Relaxed structures: Pm-3n V3Si(100) on Pnma TiB(001)

4 cells of V3Si(100) on 5 of TiB(001), with [011] along [1-10]; the film is strained by +3.2% and +3.1% in the plane and −2.4% along its normal. The learned potential PET-MAD placed the film on the substrate, for up to three pairs of terminations. DFT then relaxed up to 6 Å on each side of the interface, with the rest of the substrate held and the rest of the film rigid, and the same atoms of each slab alone.

The interface (60 B, 20 Si, 60 Ti and 60 V atoms), relaxed in r2SCAN+rVV10:
200
Lattice="3.0472 6.1006 0 -12.1888 6.1006 0 0 0 38.4" pbc="T T F"
Ti -0.767 1.105 7.239
Ti -9.909 7.205 7.239
Ti -6.862 7.205 7.239
Ti -3.814 7.205 7.239
Ti -0.767 7.205 7.239
Ti -6.859 4.132 8.248
Ti -3.812 4.132 8.248
Ti -0.765 4.132 8.248
Ti -9.906 10.232 8.248
Ti -6.859 10.232 8.248
B -11.431 5.927 8.348
B -8.384 5.927 8.348
B -5.337 5.927 8.348
B -2.29 5.927 8.348
B 0.758 5.927 8.348
B -9.906 6.251 9.283
B -6.859 6.251 9.283
B -3.811 6.251 9.283
B -0.764 6.251 9.283
B 2.283 6.251 9.283
Ti -2.287 1.974 9.373
Ti 0.761 1.974 9.373
Ti -8.381 8.075 9.373
Ti -5.334 8.075 9.373
Ti -2.287 8.075 9.373
Ti -8.382 4.988 10.506
Ti -5.334 4.988 10.506
Ti -2.287 4.988 10.506
Ti 0.76 4.988 10.506
Ti -8.382 11.088 10.506
B -3.81 3.221 10.657
B -0.763 3.221 10.657
B -9.905 9.322 10.657
B -6.858 9.322 10.657
B -3.811 9.322 10.657
Ti -0.762 1.068 11.648
B -5.335 2.857 11.559
B -2.288 2.857 11.559
B 0.76 2.857 11.559
Ti -9.904 7.168 11.648
Ti -6.857 7.168 11.648
Ti -3.81 7.168 11.648
Ti -0.762 7.168 11.648
B -8.382 8.958 11.559
B -5.335 8.958 11.559
Ti -6.856 4.133 12.799
Ti -3.809 4.133 12.799
Ti -0.762 4.133 12.799
Ti -9.903 10.234 12.799
Ti -6.856 10.234 12.799
B -11.427 5.917 12.9
B -8.38 5.917 12.9
B -5.333 5.917 12.9
B -2.285 5.917 12.9
B 0.762 5.917 12.9
B -9.903 6.284 13.811
B -6.856 6.284 13.811
B -3.809 6.284 13.811
B -0.762 6.285 13.811
B 2.285 6.284 13.811
Ti -2.285 1.967 13.912
Ti 0.762 1.967 13.912
Ti -8.38 8.068 13.912
Ti -5.333 8.068 13.912
Ti -2.285 8.068 13.912
Ti -8.384 5.013 15.071
Ti -5.336 5.006 15.071
Ti -2.282 5.014 15.079
Ti 0.767 5.027 15.086
Ti -8.38 11.124 15.083
B -3.81 3.228 15.17
B -0.758 3.243 15.182
B -9.901 9.345 15.183
B -6.859 9.332 15.171
B -3.812 9.328 15.169
B -5.338 2.859 16.073
B -2.286 2.87 16.086
B 0.77 2.887 16.091
B -8.379 8.973 16.092
B -5.338 8.964 16.075
Ti -0.764 1.102 16.173
Ti -9.893 7.202 16.163
Ti -6.864 7.173 16.163
Ti -3.817 7.171 16.173
Ti -0.755 7.178 16.176
Ti -3.825 4.126 17.336
Ti -6.859 10.244 17.333
Ti -6.864 4.106 17.354
Ti -0.748 4.124 17.376
B -8.383 5.903 17.423
B -2.28 5.895 17.431
B -11.43 5.955 17.447
Ti -9.884 10.264 17.371
B -5.342 5.878 17.456
B 0.773 5.923 17.487
B -9.897 6.285 18.233
B -6.865 6.231 18.279
B -3.83 6.256 18.349
B 2.292 6.35 18.337
Ti -2.33 1.977 18.433
B -0.742 6.262 18.365
Ti -5.344 8.014 18.387
Ti -2.287 8.017 18.415
Ti 0.787 2.024 18.461
Ti -8.403 7.989 18.558
B -6.813 9.384 19.505
B -3.904 3.223 19.552
Ti -2.296 5.085 19.589
B -9.818 9.547 19.63
Ti -8.345 5.078 19.653
Ti 0.83 5.092 19.743
B -3.796 9.311 19.662
Ti -8.337 11.417 19.724
B -0.813 3.025 19.808
Ti -5.395 5.032 19.769
B -0.733 1.088 20.001
B -5.291 8.879 20.41
B -8.353 9.208 20.403
B -5.369 2.726 20.526
B -2.511 3.091 20.465
V -3.851 7.184 20.497
V -0.655 7.262 20.654
V 1.047 2.23 20.979
V -6.747 9.942 21.512
V -6.883 3.575 21.973
V -1.346 2.668 22.085
V 2.276 6.449 22.143
V -9.296 10.215 22.073
Si -4.039 3.221 22.154
V -2.19 4.99 22.23
V -7.554 5.793 22.244
Si -10.282 6.159 22.176
Si -5.672 7.721 22.2
Si 0.427 4.54 22.3
V -8.403 7.96 22.295
V -2.63 7.441 22.377
V -4.808 5.507 23.042
V -0.252 6.892 23.193
V -10.995 8.343 23.281
V -6.335 9.924 23.53
Si -1.086 1.533 24.44
V -2.928 3.471 24.427
Si -7.057 4.63 24.444
V -5.253 2.726 24.458
V -0.732 4.183 24.477
V 1.602 5.003 24.466
V -11.41 5.733 24.483
Si -2.6 6.103 24.501
V -9.031 6.515 24.456
V -6.796 7.249 24.474
V -4.418 8.036 24.459
Si -8.759 9.174 24.492
V -4.855 5.379 25.555
V -0.306 6.89 25.582
V -11.006 8.4 25.628
V -6.408 9.944 25.596
V -0.675 0.384 26.739
V -1.452 2.726 26.738
Si -4.108 3.081 26.737
V -6.77 3.434 26.739
Si 0.462 4.606 26.737
V -2.199 4.959 26.739
V -7.546 5.776 26.738
Si -10.203 6.132 26.737
V -2.975 7.301 26.738
Si -5.632 7.657 26.737
V -8.293 8.009 26.739
V -9.07 10.351 26.738
V -4.875 5.369 27.898
V -0.304 6.894 27.898
V -10.97 8.419 27.898
V -6.399 9.944 27.898
Si -1.067 1.556 29.017
V -5.275 2.693 28.961
V -2.952 3.468 28.971
V -0.704 4.219 28.961
Si -7.162 4.606 29.017
V 1.619 4.993 28.971
V -11.369 5.744 28.961
Si -2.591 6.131 29.017
V -9.046 6.518 28.971
V -6.798 7.269 28.961
V -4.475 8.043 28.971
Si -8.685 9.182 29.017
V -4.874 5.374 30.25
V -0.304 6.899 30.25
V -10.969 8.425 30.25
V -6.398 9.95 30.25
V -1.501 2.823 31.187
Si -4.124 3.082 31.22
Si 0.447 4.607 31.22
V -2.176 4.859 31.182
V -7.595 5.874 31.187
Si -10.219 6.132 31.22
V 2.395 6.384 31.182
V -3.024 7.399 31.187
Si -5.648 7.657 31.22
V -8.27 7.909 31.182
V -3.699 9.434 31.182
V -9.119 10.449 31.187

The strained slab of Pm-3n V3Si(100) alone (20 Si and 60 V atoms), relaxed in r2SCAN+rVV10:
80
Lattice="3.0472 6.1006 0 -12.1888 6.1006 0 0 0 23.04" pbc="T T F"
V -4.88 5.371 6.438
V -0.309 6.896 6.438
V -10.974 8.421 6.438
V -6.403 9.946 6.438
Si -4.118 3.083 7.477
Si 0.453 4.608 7.477
Si -10.212 6.133 7.477
Si -5.641 7.658 7.477
V -0.698 0.437 7.579
V -1.442 2.678 7.579
V -6.793 3.487 7.579
V -2.222 5.013 7.579
V -7.537 5.728 7.579
V -2.966 7.253 7.579
V -8.316 8.063 7.579
V -9.06 10.303 7.579
V -4.879 5.371 8.534
V -0.308 6.896 8.534
V -10.973 8.421 8.534
V -6.402 9.946 8.534
Si -1.07 1.557 9.821
V -5.301 2.687 9.757
V -2.934 3.478 9.756
V -0.73 4.212 9.757
Si -7.165 4.607 9.821
V 1.637 5.003 9.756
V -11.395 5.737 9.757
Si -2.594 6.133 9.821
V -9.028 6.528 9.756
V -6.824 7.263 9.757
V -4.457 8.053 9.756
Si -8.688 9.183 9.821
V -4.88 5.371 10.955
V -0.309 6.896 10.955
V -10.975 8.421 10.955
V -6.404 9.946 10.955
V -1.458 2.729 12.049
Si -4.114 3.084 12.049
Si 0.456 4.609 12.049
V -7.552 5.779 12.049
Si -10.209 6.135 12.049
V -2.981 7.304 12.049
Si -5.638 7.66 12.049
V -9.075 10.354 12.049
V -0.681 0.387 12.051
V -6.776 3.437 12.051
V -2.205 4.962 12.051
V -8.299 8.012 12.051
V -4.881 5.372 13.209
V -0.31 6.897 13.209
V -10.976 8.422 13.209
V -6.405 9.947 13.209
Si -1.073 1.559 14.329
V -5.28 2.696 14.273
V -2.958 3.471 14.282
V -0.71 4.222 14.273
Si -7.168 4.609 14.329
V 1.613 4.996 14.282
V -11.375 5.747 14.273
Si -2.597 6.134 14.329
V -9.052 6.521 14.282
V -6.804 7.272 14.273
V -4.481 8.046 14.282
Si -8.691 9.185 14.329
V -4.88 5.377 15.562
V -0.309 6.902 15.562
V -10.975 8.428 15.562
V -6.404 9.953 15.562
V -1.506 2.826 16.498
Si -4.13 3.085 16.531
Si 0.441 4.61 16.531
V -2.181 4.862 16.493
V -7.601 5.877 16.498
Si -10.225 6.135 16.531
V 2.389 6.387 16.493
V -3.03 7.402 16.498
Si -5.654 7.66 16.531
V -8.276 7.912 16.493
V -3.705 9.437 16.493
V -9.124 10.452 16.498

The interface (60 B, 20 Si, 60 Ti and 60 V atoms), relaxed in r2SCAN+rVV10:
200
Lattice="3.0472 6.1006 0 -12.1888 6.1006 0 0 0 38.4" pbc="T T F"
Ti -0.763 1.15 7.149
Ti -9.905 7.251 7.149
Ti -6.857 7.251 7.149
Ti -3.81 7.251 7.149
Ti -0.763 7.251 7.149
B -5.335 2.709 7.281
B -2.287 2.709 7.281
B 0.76 2.709 7.281
B -8.382 8.81 7.281
B -5.335 8.81 7.281
Ti -6.857 4.114 8.138
Ti -3.809 4.114 8.138
Ti -0.762 4.114 8.138
Ti -9.904 10.215 8.138
Ti -6.856 10.215 8.138
B -11.428 5.915 8.395
B -8.381 5.915 8.395
B -5.334 5.914 8.395
B -2.287 5.915 8.395
B 0.76 5.915 8.395
B -9.905 6.251 9.248
B -6.857 6.251 9.248
B -3.81 6.251 9.248
B -0.763 6.251 9.248
B 2.284 6.251 9.248
Ti -2.287 1.946 9.413
Ti 0.76 1.946 9.413
Ti -8.381 8.047 9.413
Ti -5.334 8.047 9.413
Ti -2.287 8.047 9.413
Ti -8.381 4.99 10.519
Ti -5.333 4.99 10.519
Ti -2.286 4.99 10.519
Ti 0.761 4.99 10.519
Ti -8.38 11.091 10.519
B -3.81 3.22 10.649
B -0.763 3.22 10.649
B -9.905 9.321 10.649
B -6.857 9.321 10.649
B -3.81 9.321 10.649
B -5.334 2.865 11.556
B -2.287 2.865 11.556
B 0.76 2.865 11.556
B -8.381 8.966 11.556
B -5.334 8.966 11.556
Ti -0.762 1.068 11.659
Ti -9.904 7.169 11.659
Ti -6.857 7.169 11.659
Ti -3.809 7.169 11.659
Ti -0.762 7.169 11.659
Ti -6.856 4.133 12.804
Ti -3.809 4.133 12.804
Ti -0.762 4.133 12.804
Ti -9.903 10.234 12.804
Ti -6.856 10.234 12.804
B -11.427 5.917 12.905
B -8.38 5.917 12.905
B -5.333 5.917 12.905
B -2.285 5.917 12.905
B 0.762 5.917 12.905
B -9.903 6.284 13.816
B -6.856 6.284 13.816
B -3.809 6.284 13.816
B -0.762 6.285 13.816
B 2.285 6.284 13.816
Ti -2.285 1.967 13.917
Ti 0.762 1.967 13.917
Ti -8.38 8.068 13.917
Ti -5.333 8.068 13.917
Ti -2.285 8.068 13.917
Ti -8.388 5.017 15.082
Ti -5.335 5.013 15.068
Ti -2.275 5.024 15.08
Ti 0.761 5.025 15.083
Ti -8.375 11.12 15.086
B -3.807 3.235 15.174
B -0.756 3.242 15.18
B -9.903 9.337 15.189
B -6.858 9.333 15.184
B -3.812 9.335 15.178
B -5.329 2.863 16.084
B -2.276 2.878 16.085
B 0.767 2.873 16.101
B -8.381 8.968 16.075
B -5.342 8.957 16.081
Ti -0.75 1.11 16.169
Ti -9.898 7.198 16.205
Ti -6.868 7.197 16.183
Ti -3.815 7.203 16.179
Ti -0.755 7.209 16.191
Ti -3.797 4.108 17.335
B -5.337 5.913 17.349
Ti -6.867 4.057 17.363
Ti -0.761 4.149 17.354
B -11.407 5.912 17.414
B -8.405 5.903 17.411
B 0.758 5.949 17.4
Ti -9.888 10.179 17.374
Ti -6.872 10.171 17.37
B -2.266 5.943 17.451
B -6.87 6.201 18.178
B -3.82 6.235 18.194
B 2.307 6.242 18.191
B -9.906 6.269 18.349
B -0.75 6.332 18.346
Ti -2.187 1.918 18.633
Ti 0.751 1.947 18.579
Ti -5.31 7.954 18.644
Ti -2.281 8.057 18.595
Ti -8.32 7.909 18.766
B -3.74 3.264 19.484
Ti -8.378 4.868 19.488
Ti -5.403 4.996 19.473
Ti 0.847 5.12 19.493
B -0.723 3.492 19.597
Ti -8.405 11.176 19.594
Ti -2.417 5.196 19.667
B -6.951 9.41 19.735
B -9.882 9.229 19.887
B -3.792 9.308 19.914
V -10.065 6.976 20.846
V -0.775 7.234 20.924
Si -2.134 3.038 21.146
Si -3.3 7.67 21.09
V 0.501 2.689 21.195
V -5.769 8.462 21.239
V -4.669 3.471 21.348
Si -7.654 6.485 21.266
Si 2.234 4.53 21.454
V -0.401 4.854 21.5
V -5.148 6.065 21.536
V -6.62 10.759 21.538
V -8.492 8.751 21.785
V -1.279 0.764 21.977
V -7.058 4.119 22.005
V -2.752 5.403 22.271
Si -11.073 7.754 23.409
V -8.381 11.252 23.372
V -3.11 2.776 23.482
V -0.784 3.494 23.491
V -9.085 6.057 23.466
Si -0.388 6.292 23.51
V -6.746 6.71 23.549
V -4.55 7.435 23.46
V -2.267 8.158 23.481
V 1.406 4.306 23.617
Si -4.94 4.693 23.589
Si -6.488 9.328 23.555
V -1.164 0.881 24.542
V -8.76 8.564 24.527
V -7.224 4.006 24.598
V -2.667 5.465 24.646
V 0.768 2.84 25.743
V -10.656 6.631 25.69
V -0.779 7.41 25.746
Si -9.487 10.836 25.748
Si -1.915 3.171 25.762
V -4.574 3.546 25.773
V 0.019 5.071 25.773
V -5.343 5.909 25.783
Si -7.986 6.279 25.766
Si -3.434 7.798 25.761
V -6.084 8.175 25.752
V -6.853 10.515 25.756
V -1.14 0.921 26.884
V -7.234 3.972 26.884
V -2.663 5.497 26.884
V -8.758 8.547 26.884
V -3.085 2.813 28.028
V -0.722 3.604 28.027
V 1.486 4.338 28.028
Si -4.949 4.734 27.98
V -9.179 5.863 28.028
Si -0.378 6.259 27.98
V -6.816 6.654 28.027
V -4.608 7.389 28.028
Si -11.044 7.785 27.98
V -2.246 8.179 28.027
Si -6.473 9.31 27.98
V -8.34 11.23 28.027
V -1.138 0.923 29.278
V -7.233 3.973 29.278
V -2.662 5.498 29.278
V -8.756 8.549 29.278
V 0.766 2.822 30.207
V -4.572 3.597 30.205
V -0.001 5.123 30.205
V -5.328 5.872 30.207
V -10.666 6.648 30.205
V -0.757 7.397 30.207
V -6.095 8.173 30.205
V -6.852 10.447 30.207
Si -1.902 3.21 30.305
Si -7.996 6.261 30.305
Si -3.425 7.786 30.305
Si -9.52 10.836 30.305
V -1.139 0.924 31.3
V -7.233 3.974 31.3
V -2.662 5.499 31.3
V -8.757 8.55 31.3

The strained slab of Pm-3n V3Si(100) alone (20 Si and 60 V atoms), relaxed in r2SCAN+rVV10:
80
Lattice="3.0472 6.1006 0 -12.1888 6.1006 0 0 0 23.04" pbc="T T F"
Si -1.892 3.215 6.426
Si -7.987 6.264 6.425
Si -3.421 7.789 6.425
Si -9.505 10.842 6.425
V 0.723 2.996 6.574
V -4.507 3.433 6.574
V 0.064 4.967 6.575
V -5.373 6.036 6.575
V -10.602 6.494 6.575
V -0.802 7.564 6.575
V -6.035 8.022 6.576
V -6.892 10.607 6.576
V -1.129 0.928 7.434
V -7.227 3.976 7.434
V -2.656 5.502 7.434
V -8.747 8.553 7.434
V -3.042 2.831 8.724
V -0.743 3.598 8.724
V 1.531 4.357 8.722
Si -4.94 4.738 8.734
V -9.136 5.881 8.723
Si -0.369 6.265 8.735
V -6.838 6.648 8.723
V -4.568 7.405 8.724
Si -11.034 7.792 8.734
V -2.269 8.172 8.722
Si -6.463 9.315 8.736
V -8.359 11.226 8.724
V -1.13 0.928 9.832
V -7.225 3.977 9.832
V -2.655 5.501 9.832
V -8.749 8.553 9.832
V 0.767 2.856 10.986
Si -1.893 3.214 10.994
V -4.553 3.573 10.986
V 0.019 5.099 10.987
V -5.328 5.905 10.985
Si -7.987 6.265 10.994
V -10.647 6.624 10.985
V -0.757 7.431 10.987
Si -3.417 7.789 10.994
V -6.076 8.149 10.987
V -6.851 10.482 10.987
Si -9.511 10.841 10.994
V -1.13 0.927 12.122
V -7.224 3.977 12.122
V -2.653 5.503 12.122
V -8.748 8.553 12.122
Si -4.939 4.74 13.218
Si -0.368 6.265 13.218
Si -11.034 7.79 13.218
Si -6.463 9.316 13.218
V -3.074 2.819 13.266
V -0.712 3.61 13.265
V 1.496 4.344 13.266
V -9.169 5.869 13.266
V -6.806 6.66 13.265
V -4.598 7.394 13.266
V -2.235 8.185 13.265
V -8.33 11.235 13.265
V -1.128 0.929 14.517
V -7.223 3.979 14.517
V -2.652 5.504 14.517
V -8.746 8.554 14.517
V 0.777 2.827 15.445
V -4.562 3.603 15.443
V 0.009 5.128 15.443
V -5.318 5.878 15.445
V -10.656 6.653 15.443
V -0.747 7.403 15.445
V -6.085 8.179 15.443
V -6.842 10.453 15.445
Si -1.892 3.216 15.544
Si -7.986 6.266 15.544
Si -3.415 7.792 15.544
Si -9.51 10.842 15.544
V -1.129 0.929 16.539
V -7.223 3.98 16.539
V -2.652 5.505 16.539
V -8.747 8.555 16.539

The interface (60 B, 20 Si, 60 Ti and 60 V atoms), relaxed in r2SCAN+rVV10:
200
Lattice="3.0472 6.1006 0 -12.1888 6.1006 0 0 0 38.4" pbc="T T F"
Ti -6.859 4.271 7.157
Ti -3.812 4.271 7.157
Ti -0.764 4.271 7.157
Ti -9.906 10.371 7.157
Ti -6.859 10.371 7.157
B -11.428 5.835 7.435
B -8.381 5.835 7.435
B -5.334 5.835 7.435
B -2.286 5.835 7.435
B 0.761 5.835 7.435
B -9.904 6.303 8.11
B -6.857 6.303 8.11
B -3.81 6.303 8.11
B -0.763 6.303 8.11
B 2.284 6.303 8.11
Ti -2.286 1.95 8.268
Ti 0.761 1.95 8.268
Ti -8.38 8.051 8.268
Ti -5.333 8.051 8.268
Ti -2.286 8.051 8.268
B -3.81 3.222 9.529
B -0.763 3.222 9.529
Ti -8.382 4.994 9.484
Ti -5.335 4.994 9.484
Ti -2.288 4.994 9.484
Ti 0.76 4.994 9.484
B -9.905 9.323 9.529
B -6.857 9.323 9.529
B -3.81 9.323 9.529
Ti -8.382 11.095 9.484
B -5.334 2.857 10.437
B -2.287 2.857 10.437
B 0.76 2.857 10.437
B -8.381 8.957 10.437
B -5.334 8.957 10.437
Ti -0.762 1.078 10.549
Ti -9.904 7.179 10.549
Ti -6.856 7.179 10.549
Ti -3.809 7.179 10.549
Ti -0.762 7.179 10.549
Ti -6.856 4.133 11.714
Ti -3.808 4.133 11.714
Ti -0.761 4.133 11.714
Ti -9.903 10.234 11.714
Ti -6.856 10.234 11.714
B -11.426 5.918 11.821
B -8.379 5.918 11.821
B -5.332 5.918 11.821
B -2.285 5.918 11.821
B 0.762 5.918 11.821
B -9.903 6.284 12.721
B -6.856 6.284 12.721
B -3.809 6.284 12.721
B -0.762 6.285 12.721
B 2.285 6.284 12.721
Ti -2.285 1.967 12.822
Ti 0.762 1.967 12.822
Ti -8.38 8.068 12.822
Ti -5.333 8.068 12.822
Ti -2.285 8.068 12.822
Ti -8.38 5.017 13.985
Ti -5.333 5.017 13.985
Ti -2.285 5.018 13.985
Ti 0.762 5.018 13.985
Ti -8.38 11.118 13.985
B -3.809 3.234 14.087
B -0.762 3.234 14.087
B -9.903 9.335 14.087
B -6.856 9.335 14.087
B -3.809 9.335 14.087
B -5.331 2.873 14.992
B -2.285 2.867 14.995
B 0.756 2.862 14.993
B -8.38 8.969 14.988
B -5.331 8.971 14.991
Ti -0.766 1.078 15.109
Ti -9.915 7.183 15.096
Ti -6.849 7.186 15.087
Ti -3.807 7.191 15.098
Ti -0.758 7.18 15.102
Ti -0.765 4.135 16.27
Ti -6.855 4.158 16.259
Ti -3.806 4.156 16.257
Ti -9.914 10.225 16.267
Ti -6.857 10.239 16.265
B -11.431 5.901 16.389
B -8.381 5.915 16.36
B -5.326 5.934 16.36
B -2.284 5.919 16.365
B 0.757 5.894 16.384
B -6.847 6.289 17.241
B 2.278 6.25 17.273
B -9.909 6.269 17.281
B -3.8 6.306 17.269
B -0.766 6.265 17.277
Ti -8.393 8.048 17.312
Ti -2.277 8.092 17.334
Ti 0.745 1.942 17.361
Ti -2.307 1.954 17.355
Ti -5.32 8.105 17.37
Ti -8.353 5.086 18.544
B -9.944 9.266 18.531
B -0.795 3.226 18.648
B -3.812 3.262 18.618
Ti -2.3 5.018 18.556
Ti 0.76 4.963 18.626
Ti -5.304 5.079 18.561
B -6.845 9.356 18.595
B -3.797 9.448 18.634
Ti -8.367 11.086 18.589
B -8.402 8.918 19.292
Ti -0.857 1.02 19.521
B 0.686 2.775 19.491
B -5.314 2.94 19.452
B -2.332 2.879 19.473
Ti -0.829 7.152 19.547
Ti -6.743 7.282 19.511
Ti -3.773 7.369 19.552
B -5.329 9.109 19.588
Ti -9.861 7.198 19.731
V -6.744 4.039 20.848
V -3.846 3.85 20.922
V -0.826 3.862 20.928
Si -9.245 4.818 21.096
Si -10.383 9.562 21.139
Si -5.063 6.002 21.154
V -2.406 5.781 21.326
V -7.888 9.041 21.305
V -8.664 11.436 21.282
Si -2.452 1.919 21.369
V -7.488 6.487 21.44
V 0.124 1.634 21.501
V -2.224 8.131 21.504
V 0.965 5.701 21.999
V -5.326 8.461 21.959
V -9.759 7.182 22.363
V 0.534 3 23.446
Si -6.162 3.251 23.445
Si -1.265 4.887 23.408
V -7.926 5.169 23.396
V -5.668 5.861 23.504
V -3.358 6.73 23.487
V -0.964 7.471 23.458
Si -7.506 7.875 23.535
V -9.357 9.834 23.494
V -7.157 10.503 23.464
Si 0.111 0.251 23.562
V -1.684 2.274 23.569
V -3.707 4.051 24.425
V 0.906 5.65 24.563
V -5.277 8.567 24.563
V -9.793 7.112 24.669
Si -2.953 1.806 25.744
Si 1.633 3.339 25.745
V -1.039 3.694 25.708
V -6.364 4.43 25.696
Si -9.024 4.787 25.729
V -1.807 6.01 25.706
Si -4.47 6.317 25.741
V -7.107 6.681 25.739
V -2.556 8.21 25.714
V -7.89 9.042 25.742
V -8.643 11.286 25.747
V -0.296 1.45 25.762
V -3.699 4.064 26.859
V 0.872 5.589 26.859
V -9.794 7.114 26.859
V -5.223 8.639 26.859
Si 0.11 0.251 27.954
V -1.758 2.171 28.002
V 0.451 2.905 28.003
Si -5.985 3.301 27.954
Si -1.414 4.826 27.954
V -7.852 5.221 28.002
V -5.644 5.955 28.003
V -3.281 6.746 28.002
V -1.073 7.481 28.003
Si -7.508 7.876 27.954
V -9.376 9.797 28.002
V -7.168 10.531 28.003
V -3.698 4.065 29.253
V 0.873 5.59 29.253
V -9.792 7.115 29.253
V -5.221 8.641 29.253
V -0.269 1.388 30.182
V -1.037 3.689 30.18
V -6.364 4.439 30.182
V -1.793 5.964 30.182
V -7.131 6.74 30.18
V -2.56 8.265 30.18
V -7.887 9.014 30.182
V -8.655 11.315 30.18
Si -2.938 1.777 30.28
Si 1.633 3.302 30.28
Si -9.032 4.827 30.28
Si -4.461 6.353 30.28
V -3.698 4.066 31.275
V 0.873 5.591 31.275
V -9.793 7.116 31.275
V -5.222 8.641 31.275
